Relaxed crystal structures

Mg3CdO4 (Pmn21), relaxed in r2SCAN:
{"group": "Pmn2_1", "cell": {"a": 6.704, "b": 5.797, "c": 5.271}, "sites": [["Mg", "2a", 0, 0.1749, 0], ["Mg", "4b", 0.2488, 0.6642, 0.9994], ["Cd", "2a", 0, 0.8355, 0.4942], ["O", "2a", 0, 0.1978, 0.3743], ["O", "2a", 0, 0.8402, 0.92], ["O", "4b", 0.2311, 0.3457, 0.8729]]}

Ca3HgO4 (Pmmn), relaxed in r2SCAN:
{"group": "Pmmn", "origin": 2, "cell": {"a": 4.781, "b": 7.953, "c": 6.91}, "sites": [["Ca", "2a", 0.25, 0.25, 0.1563], ["Ca", "4e", 0.25, 0.0013, 0.6688], ["Hg", "2b", 0.25, 0.75, 0.1724], ["O", "2a", 0.25, 0.25, 0.8283], ["O", "2b", 0.25, 0.75, 0.831], ["O", "4e", 0.25, 0.009, 0.3372]]}

Ca3CdO4 (Pmmn), relaxed in r2SCAN:
{"group": "Pmmn", "origin": 2, "cell": {"a": 4.757, "b": 7.89, "c": 6.844}, "sites": [["Ca", "2a", 0.25, 0.25, 0.1566], ["Ca", "4e", 0.25, 0.0007, 0.669], ["Cd", "2b", 0.25, 0.75, 0.1713], ["O", "2a", 0.25, 0.25, 0.828], ["O", "2b", 0.25, 0.75, 0.8395], ["O", "4e", 0.25, 0.0015, 0.3328]]}
